Relaxed surfaces of Al2MgGeN4 (Pmn21)

Miller indices refer to the conventional cell with roughly a = 6.4 Å, b = 5.4 Å, c = 5.1 Å. A slab's termination, or an adsorbate's site, needn't be the most stable one. Unless it was free, the lattice is the bulk crystal's, which may come from another functional.

A (010) slab (8 Al, 4 Ge, 4 Mg and 16 N atoms), relaxed in r2SCAN:
32
Lattice="5.0777 0 0 0 6.3901 0 0 0 23.4942" pbc="T T F"
N 3.029 0 7.181
Mg 5.028 0 7.203
N 3.221 3.195 7.442
Ge 4.963 3.195 7.62
Al 2.578 1.517 8.048
Al 2.578 4.873 8.048
N 0.675 1.682 8.163
N 0.675 4.708 8.163
N 3.191 1.485 9.898
N 3.191 4.905 9.898
Al 5.067 1.578 9.972
Al 5.067 4.812 9.972
N 0.674 0 10.695
Ge 2.546 0 10.782
Mg 2.577 3.195 10.812
N 0.465 3.195 10.876
N 3.004 0 12.618
Mg 0.038 0 12.682
Ge 0.007 3.195 12.712
N 3.213 3.195 12.8
Al 2.529 1.617 13.522
Al 2.529 4.773 13.522
N 0.652 1.71 13.596
N 0.652 4.68 13.596
N 3.214 1.513 15.331
N 3.214 4.877 15.331
Al 0.039 1.678 15.446
Al 0.039 4.712 15.446
Ge 2.424 0 15.874
N 0.682 0 16.052
N 0.49 3.195 16.314
Mg 2.49 3.195 16.291

A (110) slab (12 Al, 6 Ge, 6 Mg and 24 N atoms), relaxed in r2SCAN:
48
Lattice="5.0777 0 0 0 8.395 0 0 0 26.055" pbc="T T F"
N 0.516 1.829 7.222
Mg 2.518 1.765 7.176
N 3.211 8.341 7.546
Al 4.966 0.212 7.715
N 0.669 4.751 8.303
Ge 0.034 3.038 8.5
Al 2.443 4.725 8.509
N 3.225 3.088 8.621
N 0.672 7.673 9.097
Ge 2.537 7.772 9.12
Al 0.001 5.976 9.528
N 3.195 6.056 9.475
N 0.657 2.506 10.209
Al 2.541 2.343 10.272
N 3.001 0.521 10.573
Mg 0.05 0.577 10.631
N 0.462 5.414 11.335
Mg 2.582 5.396 11.356
Al 0.009 3.568 11.607
N 3.195 3.449 11.663
Al 2.545 8.357 12.338
N 0.661 8.288 12.463
Ge 5.076 6.581 12.733
N 3.211 6.662 12.835
N 0.672 2.832 13.22
Ge 2.537 2.913 13.322
N 3.2 1.206 13.592
Al 0.006 1.137 13.717
Al 2.548 5.926 14.448
N 0.656 6.045 14.392
Mg 0.043 4.098 14.699
N 3.001 4.08 14.72
Mg 2.589 0.522 15.424
N 0.462 0.578 15.482
N 3.196 6.988 15.846
Al 0.003 7.151 15.783
Al 2.54 3.518 16.526
N 0.657 3.438 16.58
Ge 5.076 1.722 16.935
N 3.211 1.821 16.957
N 0.686 6.406 17.434
Al 4.982 4.769 17.546
Ge 2.573 6.456 17.555
N 3.208 4.743 17.752
Al 2.427 0.887 18.34
N 0.673 1.153 18.509
N 3.055 7.665 18.833
Mg 5.057 7.729 18.879

A (100) slab (8 Al, 4 Ge, 4 Mg and 16 N atoms), relaxed in r2SCAN with the first 16 atoms held:
32
Lattice="5.0777 0 0 0 5.4445 0 0 0 25.6215" pbc="T T F"
N 3.19 3.584 10.355
Al 2.538 1.821 10.468
Al 5.077 3.624 10.479
N 0.651 1.86 10.593
Ge 5.068 0.958 12.071
N 3.202 1.074 12.071
Mg 2.577 4.542 12.071
N 0.461 4.587 12.071
N 0.651 1.86 13.55
Al 2.538 1.821 13.674
Al 5.077 3.624 13.663
N 3.19 3.584 13.788
Mg 0.038 0.903 15.266
N 3 0.857 15.266
N 0.663 4.37 15.266
Ge 2.529 4.486 15.266
N 0.681 1.842 7.125
N 3.231 3.586 7.397
Al 2.408 1.954 7.47
Al 5.021 3.405 7.481
Mg 0.045 0.876 8.794
Ge 2.545 4.496 8.849
N 3.016 0.857 8.873
N 0.679 4.379 8.883
N 3.193 3.585 16.76
Al 2.557 1.824 16.884
Al 5.077 3.626 16.896
N 0.678 1.883 17.018
Ge 4.942 0.762 18.199
N 3.219 1.026 18.417
N 0.517 4.577 18.416
Mg 2.53 4.571 18.463

A (120) slab (20 Al, 10 Ge, 10 Mg and 40 N atoms), relaxed in r2SCAN:
80
Lattice="5.0777 0 0 0 13.8915 0 0 0 26.3314" pbc="T T F"
N 3.229 1.197 7.256
Ge 4.979 1.314 7.449
N 0.666 2.921 7.375
Al 2.452 2.808 7.555
N 3.205 6.632 7.757
Al 4.962 6.836 7.997
N 0.522 8.518 8.05
Mg 2.54 8.519 7.986
N 3.033 12.031 8.337
Mg 5.051 12.02 8.376
N 0.671 0.11 8.524
Al 2.581 13.764 8.526
N 3.183 3.828 8.857
Al 5.065 3.77 8.951
N 0.668 5.493 9.012
Ge 2.538 5.597 9.073
Ge 0.016 9.209 9.676
N 3.224 9.248 9.8
Al 2.568 11.029 9.8
N 0.672 10.916 9.942
N 3.181 0.645 10.204
Al 5.066 0.749 10.257
N 0.45 2.621 10.441
Mg 2.581 2.596 10.473
N 2.998 6.207 10.813
Mg 0.046 6.252 10.896
Al 2.547 8.065 11.094
N 0.663 8.191 11.113
N 3.199 11.805 11.439
Al 0.003 11.7 11.504
N 0.672 13.479 11.538
Ge 2.545 13.513 11.638
Ge 5.072 3.319 12.154
N 3.208 3.369 12.256
Al 2.543 5.136 12.321
N 0.656 5.028 12.419
N 3.199 8.641 12.782
Al 0.007 8.778 12.757
N 0.468 10.611 13.025
Mg 2.581 10.599 12.961
N 3.007 0.341 13.306
Mg 0.042 0.353 13.371
N 0.66 2.311 13.549
Al 2.546 2.174 13.574
N 3.195 5.924 13.913
Al 0.004 5.816 14.01
N 0.669 7.583 14.075
Ge 2.533 7.633 14.178
Ge 0.006 11.33 14.693
N 3.211 11.365 14.793
Al 2.542 13.144 14.827
N 0.66 13.039 14.892
N 3.202 2.761 15.218
Al 0.009 2.887 15.237
Mg 2.584 4.701 15.435
N 0.459 4.745 15.518
N 2.988 8.331 15.89
Mg 0.042 8.356 15.858
Al 2.527 10.203 16.074
N 0.642 10.307 16.127
N 3.211 0.036 16.39
N 0.685 1.704 16.531
Al 0.029 13.814 16.531
Ge 2.555 1.743 16.655
Ge 5.077 5.355 17.258
N 3.207 5.459 17.319
Al 2.526 7.183 17.38
N 0.644 7.124 17.475
N 3.21 10.842 17.807
Al 0.042 11.079 17.805
N 0.494 12.813 17.994
Mg 2.512 12.824 17.955
Mg 0.001 2.433 18.345
N 3.061 2.434 18.281
Al 2.423 4.117 18.334
N 0.666 4.32 18.575
Al 4.991 8.144 18.776
Ge 2.44 9.638 18.882
N 3.205 8.031 18.956
N 0.69 9.755 19.076

A (210) slab (16 Al, 8 Ge, 8 Mg and 32 N atoms), relaxed in r2SCAN:
64
Lattice="5.0777 0 0 0 12.6255 0 0 0 23.6741" pbc="T T F"
N 0.693 2.491 7.141
Mg 2.529 5.499 7.305
N 0.653 11.693 7.26
N 0.522 5.562 7.354
N 0.661 8.643 7.385
Al 2.39 2.363 7.513
Ge 2.35 11.8 7.538
Al 2.426 8.67 7.564
Mg 0.022 0.841 8.004
N 3.211 10.267 7.998
Al 0.056 3.924 8.062
Al 0.015 10.205 8.111
N 3.046 0.726 8.162
N 3.235 3.828 8.234
Ge 0.043 7.082 8.156
N 3.23 7.204 8.256
N 0.683 3.77 9.927
N 0.666 7.183 9.944
Ge 2.534 3.881 9.987
Al 2.538 7.044 10.046
N 0.452 10.256 10.02
N 0.654 0.737 10.091
Al 2.533 0.777 10.06
Mg 2.573 10.221 10.079
N 3.207 2.348 10.795
Al 0.02 2.322 10.895
N 3.024 5.433 10.906
Mg 0.059 5.462 10.89
Al 0.006 8.623 10.906
Ge 0.001 11.844 10.91
N 3.196 8.524 11.015
N 3.207 11.928 10.994
N 0.668 8.472 12.68
N 0.657 11.875 12.659
N 0.486 2.342 12.768
Mg 2.598 2.312 12.784
Al 2.559 5.452 12.779
Ge 2.54 8.556 12.764
Al 2.545 11.777 12.768
N 0.668 5.426 12.88
Al 5.077 0.73 13.628
N 3.193 7.038 13.584
Al 5.072 6.997 13.614
Mg 0.034 10.179 13.595
N 3.205 0.591 13.73
Ge 5.073 3.894 13.687
N 3.222 4.004 13.747
N 2.991 10.144 13.654
N 0.691 0.57 15.418
N 0.697 3.947 15.44
Ge 2.582 0.692 15.518
N 0.507 7.048 15.512
Al 2.595 3.851 15.613
Al 2.554 10.195 15.563
Mg 2.561 6.933 15.671
N 0.672 10.133 15.676
Ge 4.889 8.6 16.136
Al 4.965 11.73 16.11
Al 4.929 5.412 16.161
N 3.061 2.213 16.32
N 3.2 11.757 16.289
Mg 5.068 2.275 16.369
N 3.192 8.707 16.414
N 3.232 5.283 16.533

A (230) slab (28 Al, 14 Ge, 14 Mg and 56 N atoms), relaxed in r2SCAN:
112
Lattice="5.0777 0 0 0 22.0469 0 0 0 25.3823" pbc="T T F"
N 3.201 0.413 7.193
N 0.511 2.326 7.239
Mg 2.512 2.28 7.181
N 3.226 17.068 7.304
N 0.661 18.797 7.25
Al 4.954 0.656 7.414
Al 2.446 18.692 7.443
Ge 4.975 17.201 7.484
N 3.178 19.841 8.636
N 0.663 21.513 8.591
Ge 2.53 21.608 8.633
Ge 0.031 3.279 8.724
Mg 5.055 14.131 8.748
N 3.04 14.16 8.709
Al 2.582 15.893 8.719
N 0.672 16.134 8.688
Al 5.06 19.793 8.731
N 3.222 3.298 8.849
N 0.672 4.988 8.843
N 3.217 8.7 8.767
N 0.528 10.616 8.822
Mg 2.546 10.592 8.765
Al 2.448 4.943 9.035
Al 4.975 8.932 8.983
N 3.201 6.067 10.225
N 0.678 7.728 10.152
Ge 2.546 7.841 10.206
N 2.994 0.399 10.276
Al 2.537 2.26 10.327
N 0.653 2.419 10.299
Al 0.006 5.989 10.269
Al 2.572 13.313 10.27
N 3.183 16.855 10.303
Al 5.066 16.949 10.337
N 0.45 18.837 10.342
Mg 0.044 0.459 10.356
Ge 0.024 11.491 10.359
N 0.678 13.227 10.424
Mg 2.577 18.807 10.379
N 3.231 11.553 10.461
N 0.679 15.948 11.735
N 3.206 14.28 11.813
Ge 2.55 15.988 11.844
N 3.191 3.076 11.907
Al 0.009 3.217 11.87
N 0.463 5.067 11.942
Mg 2.587 5.072 11.944
Mg 0.052 8.709 11.926
N 3.009 8.656 11.852
Al 2.558 10.531 11.899
N 0.674 10.664 11.902
Al 0.01 14.165 11.898
Al 2.54 21.554 11.903
Ge 5.07 19.724 11.958
N 0.654 21.457 12.01
N 3.204 19.793 12.064
N 0.665 2.165 13.319
N 3.193 0.501 13.372
Ge 2.531 2.234 13.424
Mg 0.048 16.885 13.438
N 3.002 16.891 13.44
Al 0.001 0.403 13.479
Ge 0.012 5.97 13.539
Al 2.549 7.793 13.484
N 3.213 11.294 13.48
Al 0.019 11.426 13.484
Mg 2.591 13.248 13.456
N 0.47 13.302 13.531
Al 2.548 18.741 13.512
N 0.652 18.882 13.475
N 3.218 6.01 13.648
N 0.667 7.677 13.57
N 0.692 10.405 14.921
N 2.989 3.121 15.04
Mg 0.038 3.151 15.003
Al 2.527 5.009 15.046
N 3.217 8.73 14.958
Ge 2.563 10.467 15.023
Mg 2.583 21.499 15.026
N 0.644 5.102 15.079
Al 0.033 8.645 15.112
Al 2.545 15.969 15.113
N 3.192 19.538 15.083
Al 5.075 19.698 15.055
N 0.455 21.559 15.106
Ge 0.007 14.117 15.177
N 3.217 14.23 15.23
N 0.662 15.891 15.157
Al 4.987 17.015 16.347
Al 2.436 13.026 16.4
N 3.211 16.97 16.539
N 0.683 18.66 16.533
Mg 2.516 7.827 16.634
N 3.067 11.342 16.56
Mg 0.007 11.366 16.618
N 0.678 13.258 16.615
Ge 5.069 0.35 16.749
N 0.639 2.117 16.746
Al 2.521 2.164 16.652
N 3.211 5.824 16.694
Al 0.043 6.065 16.663
N 0.501 7.798 16.673
Ge 2.57 18.678 16.658
N 3.201 0.445 16.791
Al 4.984 3.266 17.939
Ge 2.436 4.757 17.898
Al 2.415 21.302 17.968
N 3.2 3.161 18.132
N 0.687 4.889 18.079
N 3.05 19.632 18.144
Mg 5.051 19.678 18.202
N 0.662 21.545 18.189
